Relaxed structures from a DFT study of an O vacancy near the interface of amorphous HfO2 on amorphous InGaZnO4

They can include metastable forms and reference structures, such as a clean host or a free molecule. Learned potentials proposed many of the starting structures, and made any amorphous part.

A periodic cell (Ga20Hf40In20O159Zn20, charge +2), relaxed in r2SCAN:
259
Lattice="11 0 0 0 11 0 0 0 26.3517" pbc="T T T"
O 7.853 1.013 0.059
O 6.046 8.355 0.104
In 1.825 9.28 0.081
O 5.181 0.012 0.441
O 4.33 5.653 0.46
O 3.397 8.142 0.685
In 9.504 2.307 0.853
Ga 1.24 4.114 0.858
Zn 5.212 1.957 0.977
O 10.885 7.491 0.975
O 7.609 9.734 1.539
Zn 6.941 7.489 1.617
O 0.705 10.087 1.686
In 1.845 0.909 1.823
O 7.028 5.4 1.814
In 4.812 9.464 1.771
In 9.651 9.547 1.841
Zn 7.272 0.578 2.036
O 0.76 2.712 2.039
O 1.624 5.367 2.074
O 3.649 1.995 2.207
O 6.603 2.391 2.335
In 3.552 6.446 2.26
Ga 0.517 6.793 2.539
O 8.674 7.453 2.497
O 9.238 0.939 2.62
O 9.223 3.784 2.648
Ga 8.603 5.559 2.844
O 5.292 7.66 2.791
O 3.148 10.32 2.764
Zn 5.984 4.097 2.907
O 1.88 7.81 3.076
O 5.854 10.743 3.352
Zn 3.085 3.192 3.533
O 4.335 4.758 3.548
Ga 1.549 9.574 3.572
Zn 4.221 0.7 3.685
O 10.398 5.955 3.738
Zn 8.13 2.456 3.796
In 0.121 3.891 3.755
O 10.347 9.341 3.89
O 1.213 0.555 4.004
O 7.745 5.967 4.549
In 10.179 0.453 4.566
In 9.129 7.748 4.642
O 1.901 3.969 4.795
In 5.73 7.279 4.784
Ga 6.826 10.406 4.849
O 3.603 6.887 4.91
O 6.725 3.31 4.955
O 7.267 8.675 5.073
O 8.144 0.706 5.206
O 3.694 1.757 5.224
O 10.199 2.661 5.156
O 2.044 9.45 5.422
In 3.565 4.952 5.648
Ga 7.222 4.797 5.901
Zn 5.388 2.168 6.004
In 1.985 0.626 6.062
Ga 2.975 8.055 6.153
O 5.888 0.145 6.261
O 5.638 5.698 6.269
O 10.946 10.784 6.462
O 9.904 7.586 6.551
O 4.755 8.486 6.687
Zn 0.393 8.844 6.84
Ga 10.651 3.098 6.906
Ga 7.736 1.04 7.07
O 0.045 4.809 7.436
O 8.299 4.927 7.385
O 1.817 7.45 7.417
Ga 4.864 10.168 7.452
O 1.007 1.956 7.573
O 6.452 2.312 7.63
O 3.26 4.54 7.627
Ga 9.725 6.129 7.622
O 9.194 2.215 7.729
O 3.119 10.734 7.668
Zn 5.569 7.002 7.756
O 8.446 10.629 8.016
Zn 1.695 5.64 8.175
In 10.384 0.439 8.426
O 7.222 7.296 8.68
O 0.582 9.575 8.822
In 7.794 3.493 8.923
O 5.758 10.454 8.994
Zn 2.013 2.305 9.155
In 7.559 9.232 9.244
Ga 4.194 4.559 9.312
O 4.518 6.467 9.267
O 10.268 6.702 9.344
Ga 2.371 10.027 9.25
Zn 5.486 1.414 9.428
O 3.932 2.692 9.534
O 6.096 4.498 10.021
O 3.649 8.934 9.973
O 2.398 5.431 10.128
Ga 10.889 8.379 10.083
O 7.17 1.97 10.24
O 2.137 0.498 10.265
O 10.085 0.964 10.392
O 9.005 3.999 10.584
In 6.34 6.624 10.564
Ga 3.158 7.177 10.553
O 9.262 9.079 10.591
Ga 9.629 5.718 10.793
O 1.348 2.785 10.938
O 1.399 7.946 11.061
O 6.478 8.805 11.065
Ga 4.908 9.859 11.109
O 5.051 0.683 11.287
In 8.303 0.669 11.349
Zn 0.637 0.631 11.552
In 3.384 1.855 11.566
O 8.184 6.47 11.623
Zn 6.764 3.365 11.693
Ga 1.707 4.43 11.658
O 10.993 5.224 11.912
O 4.551 6.769 11.882
O 3.515 3.939 12.113
In 9.852 3.246 12.443
O 0.266 9.961 12.545
In 8.585 8.473 12.553
O 4.213 9.417 12.774
O 7.92 2.186 12.867
Ga 4.475 5.242 12.884
Ga 1.055 8.343 12.958
O 8.061 10.524 13.015
O 6.204 4.554 13.149
O 10.772 1.57 13.184
O 2.635 1.02 13.311
O 2.011 6.701 13.425
O 10.389 7.498 13.354
Zn 5.513 8.262 13.474
O 1.187 3.929 13.585
Zn 7.768 5.819 13.731
O 7.216 7.649 13.844
Zn 10.276 10.73 13.949
O 9.382 4.611 13.99
Hf 0.218 5.737 14.12
Zn 3.271 10.331 14.142
Hf 1.426 2.129 14.453
Hf 7.423 0.978 14.611
O 4.256 5.514 14.713
O 1.848 8.864 14.727
O 5.658 2.264 15.046
Hf 2.992 7.138 15.247
O 4.715 8.214 15.31
Hf 5.681 4.242 15.383
O 8.969 10.888 15.381
O 0.668 0.319 15.512
O 8.431 2.365 15.716
O 7.347 5.225 15.707
O 6.094 10.833 15.705
O 2.877 2.614 15.834
O 1.642 5.668 15.807
O 0.091 2.796 15.925
O 10.193 6.022 15.911
O 3.351 10.732 16.048
Hf 9.196 4.268 16.197
Hf 4.527 1.264 16.495
Hf 10.002 1.157 16.57
Hf 5.854 9.04 16.747
Hf 1.321 9.739 16.698
O 7.534 8.055 16.921
O 2.415 7.853 17.122
O 10.816 8.268 17.128
O 5.385 4.268 17.319
Hf 0.603 6.415 17.421
Hf 1.768 3.342 17.466
O 10.892 4.339 17.647
O 10.488 10.609 17.834
O 5.104 7.397 17.894
O 5.858 1.452 18.013
O 8.321 4.614 17.985
Hf 6.767 6.111 18.116
Hf 9.056 8.757 18.133
O 3.48 2.267 18.248
O 9.352 2.003 18.306
O 2.269 10.25 18.344
O 2.128 5.136 18.529
O 5.122 9.905 18.512
O 7.982 10.41 18.559
O 1.039 1.972 18.661
Hf 3.571 8.482 18.981
Hf 5.238 3.197 19.108
O 8.132 7.18 19.185
Hf 9.826 3.819 19.306
O 10.598 6.114 19.315
Hf 9.678 0.449 19.634
Hf 6.326 0.236 19.721
Hf 2.568 0.833 19.653
O 5.869 5.277 19.683
O 1.691 7.763 19.669
O 9.998 8.878 19.998
O 6.863 2.475 20.126
Hf 1.404 5.761 20.33
O 4.569 1.244 20.356
O 0.511 0.17 20.617
O 8.682 4.809 20.617
O 2.998 9.898 20.606
O 0.455 4.032 20.723
O 4.295 7.578 20.657
O 9.676 2.23 20.79
O 4.197 3.804 20.76
O 8.128 0.158 20.918
Hf 9.274 6.755 20.908
Hf 0.839 9.109 21.012
O 2.288 1.991 21.36
O 5.995 9.916 21.443
Hf 4.72 5.672 21.533
Hf 7.547 3.502 21.701
O 0.202 7.026 21.732
Hf 0.403 2.269 21.838
O 7.854 7.841 21.844
O 2.59 5.875 21.944
Hf 4.196 9.184 22.22
Hf 4.154 2.292 22.269
O 6.551 5.186 22.279
Hf 7.892 9.791 22.388
O 2.118 8.643 22.59
O 10.055 9.571 22.614
O 4.035 0.161 22.818
O 6.188 2.362 22.845
O 9.001 5.797 22.947
O 5.143 7.391 23.137
O 4.217 4.251 23.184
O 8.682 3.022 23.307
O 0.667 0.868 23.43
Hf 1.592 6.899 23.38
Hf 7.234 6.715 23.549
O 0.393 3.433 23.552
O 8.512 0.221 23.952
O 3.263 2.078 24.214
O 7.443 8.714 24.188
Hf 10.394 10.573 24.324
Hf 9.72 4.499 24.387
O 6.121 0.245 24.526
Hf 7.312 1.978 24.573
O 0.102 6.137 24.572
O 3.894 9.222 24.586
O 2.982 6.256 24.668
Hf 4.118 0.215 24.825
O 0.604 8.791 24.827
O 5.927 5.765 24.94
Hf 1.248 2.165 24.952
Hf 4.146 4.297 25.149
Hf 4.555 7.351 25.343
O 8.531 6.238 25.4
Hf 10.056 7.523 25.589
O 5.616 2.949 25.689
O 8.327 3.528 25.718
Hf 7.231 10.035 25.799
O 10.758 1.1 25.866
O 9.335 9.457 25.927
O 2.355 0.368 26.075
O 2.489 3.491 26.081
O 10.836 3.772 26.097
Zn 7.037 4.886 26.307

A periodic cell (Ga20Hf40In20O159Zn20, charge +1, net moment 1 μB), relaxed in r2SCAN:
259
Lattice="11 0 0 0 11 0 0 0 26.3517" pbc="T T T"
O 6.012 8.354 0.021
O 7.828 0.953 0.078
In 1.741 9.132 0.112
O 5.156 0.017 0.449
O 4.255 5.617 0.447
O 3.426 8.139 0.702
In 9.49 2.304 0.843
O 0.428 7.442 0.789
Ga 1.215 4.098 0.886
Zn 5.207 1.964 0.995
Zn 6.98 7.435 1.45
O 8.95 7.138 1.499
O 7.569 9.646 1.57
O 0.735 10.074 1.739
In 1.883 0.888 1.796
O 6.976 5.349 1.791
In 4.839 9.44 1.76
In 9.639 9.823 1.82
Zn 7.217 0.545 2.022
O 0.762 2.665 2.043
O 3.657 2.001 2.221
O 1.587 5.284 2.192
O 6.634 2.377 2.339
In 3.569 6.425 2.269
Ga 0.568 6.847 2.487
O 9.252 0.902 2.58
O 9.27 3.794 2.606
Ga 8.657 5.576 2.616
O 5.376 7.625 2.721
O 3.203 10.321 2.776
Zn 5.999 4.079 2.95
O 1.931 7.794 3.151
O 5.872 10.732 3.367
O 4.324 4.743 3.538
Zn 3.065 3.178 3.571
O 10.328 6.107 3.633
Ga 1.644 9.579 3.58
Zn 4.258 0.712 3.693
In 0.156 3.954 3.731
Zn 8.168 2.483 3.789
O 10.2 9.32 3.837
O 1.231 0.518 4.012
O 7.803 6.074 4.375
In 10.207 0.451 4.586
In 5.767 7.341 4.737
In 9.204 7.728 4.746
O 1.896 3.984 4.848
Ga 6.878 10.433 4.849
O 6.771 3.388 4.913
O 3.661 6.907 4.91
O 7.337 8.698 5.034
O 10.225 2.691 5.123
O 8.174 0.762 5.187
O 3.724 1.778 5.222
O 2.071 9.45 5.445
In 3.63 4.958 5.634
Ga 7.318 4.896 5.799
Zn 5.418 2.235 5.996
In 2.016 0.646 6.071
O 5.735 5.766 6.216
Ga 3.031 8.063 6.166
O 5.937 0.18 6.26
O 10.973 10.79 6.473
O 9.975 7.611 6.631
O 4.808 8.522 6.681
Ga 10.689 3.12 6.879
Zn 0.469 8.868 6.886
Ga 7.758 1.075 7.065
O 8.354 4.967 7.322
O 1.886 7.47 7.45
Ga 4.904 10.204 7.448
O 0.096 4.817 7.458
O 1.03 1.971 7.581
O 6.475 2.35 7.619
O 3.332 4.565 7.622
O 9.224 2.248 7.715
Ga 9.782 6.134 7.669
Zn 5.622 7.019 7.738
O 3.156 10.761 7.679
O 8.472 10.658 8.007
Zn 1.755 5.645 8.165
In 10.405 0.472 8.433
O 7.265 7.316 8.689
In 7.815 3.537 8.891
O 0.618 9.604 8.85
O 5.789 10.484 8.999
Zn 2.035 2.328 9.166
In 7.592 9.258 9.243
Ga 4.237 4.582 9.31
O 4.554 6.504 9.257
Ga 2.411 10.057 9.261
Zn 5.506 1.441 9.429
O 10.308 6.718 9.382
O 3.953 2.715 9.555
O 6.122 4.529 10.015
O 3.678 8.963 9.998
O 2.441 5.443 10.135
Ga 10.923 8.402 10.107
O 7.193 2.008 10.222
O 2.168 0.521 10.287
O 10.092 0.982 10.407
Ga 3.187 7.197 10.547
O 9.02 4.022 10.577
In 6.361 6.655 10.562
O 9.287 9.092 10.604
Ga 9.648 5.736 10.815
O 1.358 2.802 10.948
O 1.431 7.955 11.084
O 6.508 8.828 11.072
Ga 4.939 9.882 11.13
O 5.09 0.707 11.303
In 8.29 0.681 11.339
Zn 0.65 0.64 11.555
In 3.41 1.869 11.583
O 8.196 6.48 11.639
Zn 6.787 3.386 11.681
Ga 1.729 4.446 11.661
O 0.015 5.232 11.926
O 4.57 6.787 11.886
O 3.523 3.949 12.14
In 9.867 3.245 12.43
In 8.592 8.485 12.558
O 0.287 9.97 12.556
O 4.245 9.445 12.797
O 7.927 2.195 12.865
Ga 4.488 5.261 12.886
Ga 1.068 8.347 12.974
O 8.074 10.538 13.018
O 6.209 4.558 13.148
O 10.787 1.578 13.192
O 2.655 1.031 13.329
O 10.401 7.503 13.363
O 2.019 6.704 13.454
Zn 5.525 8.274 13.502
O 1.199 3.935 13.601
Zn 7.772 5.823 13.724
O 7.228 7.657 13.852
Zn 10.275 10.743 13.943
O 9.391 4.613 13.984
Hf 0.226 5.735 14.133
Zn 3.279 10.338 14.164
Hf 1.433 2.136 14.462
Hf 7.423 0.98 14.611
O 4.264 5.525 14.719
O 1.854 8.868 14.745
O 5.657 2.262 15.047
Hf 2.99 7.133 15.272
O 4.707 8.222 15.327
Hf 5.679 4.24 15.382
O 8.973 10.895 15.382
O 0.671 0.322 15.523
O 8.431 2.367 15.714
O 7.342 5.222 15.689
O 6.099 10.838 15.72
O 2.879 2.626 15.849
O 1.644 5.659 15.84
O 0.093 2.8 15.931
O 10.194 6.024 15.917
O 3.361 10.737 16.071
Hf 9.186 4.275 16.191
Hf 4.521 1.278 16.508
Hf 10 1.163 16.576
Hf 1.295 9.734 16.708
Hf 5.83 9.053 16.773
O 7.501 8.053 16.92
O 2.396 7.853 17.142
O 10.797 8.263 17.134
O 5.379 4.255 17.32
Hf 1.755 3.354 17.477
Hf 0.591 6.413 17.45
O 10.871 4.337 17.657
O 10.459 10.603 17.828
O 5.074 7.395 17.907
O 5.833 1.448 18.039
O 8.296 4.605 17.966
Hf 6.725 6.098 18.131
Hf 9.024 8.751 18.128
O 9.317 1.979 18.311
O 3.457 2.272 18.266
O 2.238 10.249 18.351
O 5.089 9.896 18.544
O 2.097 5.136 18.568
O 7.937 10.395 18.561
O 1.013 1.976 18.655
Hf 3.53 8.476 19.001
Hf 5.208 3.2 19.133
O 8.094 7.176 19.185
Hf 9.795 3.787 19.299
O 10.558 6.112 19.322
Hf 9.64 0.417 19.644
Hf 6.285 0.224 19.748
Hf 2.53 0.831 19.663
O 5.812 5.274 19.686
O 1.64 7.754 19.676
O 9.954 8.918 19.979
O 6.817 2.471 20.166
O 4.53 1.232 20.376
Hf 1.357 5.762 20.376
O 0.488 0.173 20.609
O 8.603 4.771 20.555
O 2.959 9.89 20.615
O 0.397 4.027 20.744
O 4.237 7.563 20.673
O 9.649 2.203 20.788
O 4.147 3.795 20.777
O 8.084 0.14 20.929
Hf 9.22 6.694 20.9
Hf 0.785 9.113 21.019
O 2.247 1.986 21.374
O 5.958 9.889 21.471
Hf 4.638 5.665 21.569
Hf 7.52 3.502 21.733
O 0.124 7.024 21.742
Hf 0.36 2.251 21.856
O 7.837 7.802 21.854
O 2.51 5.907 21.997
Hf 4.137 9.166 22.242
Hf 4.114 2.272 22.288
O 6.476 5.158 22.282
Hf 7.867 9.753 22.391
O 2.04 8.653 22.602
O 10.04 9.597 22.562
O 3.99 0.15 22.83
O 6.146 2.351 22.873
O 8.927 5.663 22.869
O 5.112 7.367 23.142
O 4.139 4.236 23.195
O 8.658 2.941 23.309
O 0.635 0.834 23.441
Hf 1.438 6.944 23.457
O 0.365 3.405 23.571
Hf 7.206 6.663 23.553
O 8.483 0.14 23.995
O 3.24 2.055 24.247
O 7.484 8.661 24.194
Hf 10.396 10.49 24.321
Hf 9.665 4.479 24.39
O 6.087 0.193 24.521
Hf 7.294 1.917 24.57
O 10.938 6.147 24.617
O 3.855 9.191 24.55
O 2.874 6.283 24.681
Hf 4.072 0.171 24.845
O 0.496 8.711 24.821
O 5.847 5.727 24.931
Hf 1.206 2.128 24.967
Hf 4.098 4.256 25.159
O 8.426 6.118 25.309
Hf 4.492 7.317 25.327
O 5.597 2.945 25.702
O 8.294 3.461 25.717
Hf 7.219 9.997 25.781
O 10.715 1.058 25.87
Hf 9.909 7.426 25.871
O 9.337 9.424 25.993
O 2.306 0.289 26.063
O 2.445 3.46 26.097
O 10.806 3.763 26.116
Zn 6.958 4.802 26.285

A periodic cell (Ga20Hf40In20O159Zn20), relaxed in r2SCAN:
259
Lattice="11 0 0 0 11 0 0 0 26.3517" pbc="T T T"
O 6.011 8.357 0.016
O 7.817 0.959 0.074
In 1.731 9.136 0.126
O 5.141 0.02 0.443
O 4.248 5.629 0.438
O 3.426 8.152 0.694
O 0.429 7.437 0.785
In 9.486 2.315 0.859
Ga 1.206 4.103 0.891
Zn 5.2 1.969 1.008
O 8.945 7.153 1.488
Zn 6.972 7.451 1.464
O 7.555 9.657 1.568
O 0.719 10.082 1.73
In 1.871 0.894 1.813
O 6.972 5.367 1.792
In 4.828 9.452 1.771
In 9.626 9.822 1.835
Zn 7.218 0.558 2.038
O 0.732 2.666 2.03
O 3.645 2.008 2.223
O 1.59 5.291 2.189
O 6.637 2.393 2.327
In 3.568 6.427 2.276
Ga 0.568 6.851 2.491
O 9.242 0.903 2.579
O 9.263 3.806 2.604
Ga 8.653 5.592 2.625
O 5.367 7.638 2.724
O 3.187 10.324 2.78
Zn 6.003 4.09 2.962
O 1.932 7.805 3.143
O 5.861 10.746 3.369
O 4.324 4.757 3.53
Zn 3.078 3.184 3.593
O 10.322 6.12 3.634
Ga 1.622 9.582 3.596
Zn 4.24 0.712 3.707
In 0.15 3.961 3.742
Zn 8.169 2.501 3.806
O 10.216 9.325 3.845
O 1.219 0.522 4.012
O 7.795 6.089 4.374
In 10.196 0.458 4.6
In 5.758 7.354 4.747
In 9.201 7.742 4.765
O 6.764 3.402 4.915
O 1.892 3.995 4.854
O 3.65 6.908 4.929
Ga 6.863 10.449 4.86
O 7.33 8.715 5.037
O 10.213 2.697 5.13
O 8.161 0.779 5.193
O 3.708 1.784 5.228
O 2.058 9.453 5.458
In 3.64 4.952 5.651
Ga 7.317 4.91 5.802
Zn 5.4 2.263 6.007
In 2.003 0.662 6.083
O 5.734 5.778 6.23
Ga 3.021 8.067 6.183
O 5.925 0.196 6.273
O 10.964 10.806 6.489
O 9.966 7.635 6.656
O 4.798 8.534 6.697
Ga 10.68 3.136 6.887
Zn 0.463 8.887 6.903
Ga 7.746 1.094 7.071
O 8.344 4.985 7.335
O 0.088 4.834 7.472
O 1.883 7.494 7.485
Ga 4.893 10.219 7.46
O 1.014 1.987 7.603
O 6.458 2.364 7.636
O 3.319 4.576 7.648
O 9.211 2.268 7.726
Ga 9.772 6.149 7.682
Zn 5.618 7.032 7.748
O 3.145 10.776 7.695
O 8.46 10.682 8.025
Zn 1.748 5.66 8.171
In 10.393 0.498 8.451
O 7.26 7.328 8.707
In 7.803 3.558 8.897
O 0.606 9.626 8.874
O 5.772 10.489 9.021
Zn 2.029 2.346 9.18
Ga 4.228 4.596 9.326
O 4.549 6.522 9.275
In 7.588 9.271 9.254
Ga 2.402 10.071 9.273
Zn 5.5 1.454 9.43
O 10.303 6.729 9.401
O 3.945 2.725 9.579
O 6.108 4.544 10.043
O 3.667 8.976 10.019
Ga 10.917 8.412 10.119
O 7.181 2.03 10.233
O 2.439 5.455 10.162
O 2.168 0.531 10.311
O 10.072 1.005 10.434
O 9.008 4.034 10.593
In 6.355 6.668 10.572
Ga 3.181 7.211 10.561
O 9.281 9.101 10.624
Ga 9.643 5.746 10.828
O 1.346 2.811 10.969
O 1.422 7.963 11.104
O 6.506 8.839 11.095
Ga 4.937 9.898 11.132
O 5.102 0.721 11.325
In 8.256 0.678 11.339
Zn 0.638 0.653 11.561
In 3.411 1.873 11.594
Zn 6.774 3.394 11.691
Ga 1.725 4.454 11.676
O 8.19 6.485 11.661
O 0.008 5.24 11.944
O 4.567 6.801 11.911
O 3.517 3.951 12.167
In 9.854 3.243 12.426
In 8.578 8.491 12.569
O 0.293 9.989 12.577
O 4.24 9.46 12.804
O 7.913 2.196 12.879
Ga 4.485 5.267 12.897
Ga 1.06 8.359 12.986
O 8.087 10.548 13.041
O 10.781 1.592 13.217
O 6.204 4.563 13.17
O 2.662 1.046 13.35
O 10.394 7.516 13.382
O 2.01 6.714 13.472
Zn 5.511 8.27 13.493
O 1.201 3.95 13.62
Zn 7.77 5.831 13.729
O 7.217 7.665 13.87
Zn 10.249 10.756 13.941
O 9.386 4.614 13.996
Hf 0.217 5.743 14.14
Zn 3.276 10.346 14.171
Hf 1.427 2.148 14.467
Hf 7.42 0.99 14.621
O 4.257 5.531 14.733
O 1.85 8.877 14.761
O 5.654 2.271 15.059
Hf 2.983 7.138 15.283
O 4.698 8.228 15.33
Hf 5.677 4.249 15.388
O 8.968 10.905 15.402
O 0.67 0.334 15.539
O 8.429 2.377 15.725
O 7.337 5.235 15.705
O 6.092 10.847 15.727
O 2.876 2.635 15.861
O 0.092 2.813 15.945
O 1.639 5.663 15.856
O 10.189 6.034 15.928
O 3.36 10.743 16.081
Hf 9.183 4.284 16.197
Hf 4.514 1.287 16.515
Hf 10.001 1.173 16.585
Hf 1.289 9.744 16.712
Hf 5.822 9.061 16.772
O 7.494 8.064 16.924
O 10.791 8.273 17.14
O 2.39 7.86 17.153
O 5.374 4.264 17.328
Hf 1.749 3.365 17.482
Hf 0.585 6.424 17.46
O 10.865 4.347 17.669
O 10.455 10.612 17.837
O 5.069 7.402 17.91
O 5.827 1.457 18.045
O 8.291 4.609 17.974
Hf 6.719 6.105 18.132
Hf 9.017 8.761 18.132
O 9.311 1.983 18.321
O 3.452 2.284 18.276
O 2.232 10.259 18.357
O 5.084 9.902 18.547
O 2.092 5.147 18.578
O 7.93 10.403 18.566
O 1.008 1.985 18.659
Hf 3.524 8.486 19.006
Hf 5.204 3.21 19.141
O 8.09 7.183 19.187
Hf 9.789 3.789 19.306
O 10.551 6.126 19.328
Hf 9.635 0.419 19.652
Hf 2.526 0.84 19.669
O 5.808 5.285 19.689
O 1.632 7.766 19.682
Hf 6.28 0.232 19.753
O 9.946 8.941 19.981
O 6.814 2.481 20.17
O 4.526 1.241 20.38
Hf 1.35 5.773 20.385
O 0.487 0.183 20.613
O 8.596 4.775 20.557
O 2.956 9.901 20.619
O 0.389 4.037 20.748
O 4.228 7.571 20.675
O 9.646 2.206 20.796
O 4.143 3.805 20.783
O 8.075 0.151 20.933
Hf 9.213 6.696 20.907
Hf 0.777 9.124 21.026
O 2.243 1.998 21.375
O 5.953 9.896 21.472
Hf 4.63 5.677 21.579
Hf 7.514 3.509 21.743
O 0.115 7.035 21.745
Hf 0.358 2.257 21.863
O 7.834 7.81 21.854
O 2.502 5.919 22.002
Hf 4.11 2.282 22.296
O 6.471 5.165 22.283
Hf 4.133 9.177 22.251
Hf 7.865 9.76 22.396
O 2.033 8.666 22.604
O 10.036 9.607 22.562
O 3.985 0.161 22.831
O 6.14 2.36 22.875
O 8.92 5.666 22.866
O 5.108 7.368 23.137
O 4.133 4.247 23.2
O 8.652 2.947 23.315
O 0.632 0.841 23.441
Hf 1.428 6.959 23.469
O 0.36 3.412 23.57
Hf 7.201 6.67 23.557
O 8.478 0.146 23.991
O 3.234 2.064 24.246
O 7.473 8.67 24.19
Hf 10.389 10.501 24.33
Hf 9.66 4.484 24.397
O 6.08 0.203 24.52
O 3.861 9.199 24.537
Hf 7.286 1.925 24.582
O 10.928 6.154 24.616
O 2.866 6.3 24.679
O 0.491 8.719 24.822
Hf 4.063 0.179 24.852
O 5.846 5.733 24.93
Hf 1.198 2.134 24.976
Hf 4.095 4.262 25.168
O 8.421 6.125 25.304
Hf 4.49 7.324 25.333
O 5.588 2.946 25.702
O 8.288 3.471 25.723
Hf 7.208 10.005 25.785
O 10.695 1.068 25.858
Hf 9.901 7.435 25.88
O 9.326 9.429 25.99
O 2.292 0.303 26.057
O 2.437 3.471 26.096
O 10.806 3.767 26.105
Zn 6.957 4.815 26.294
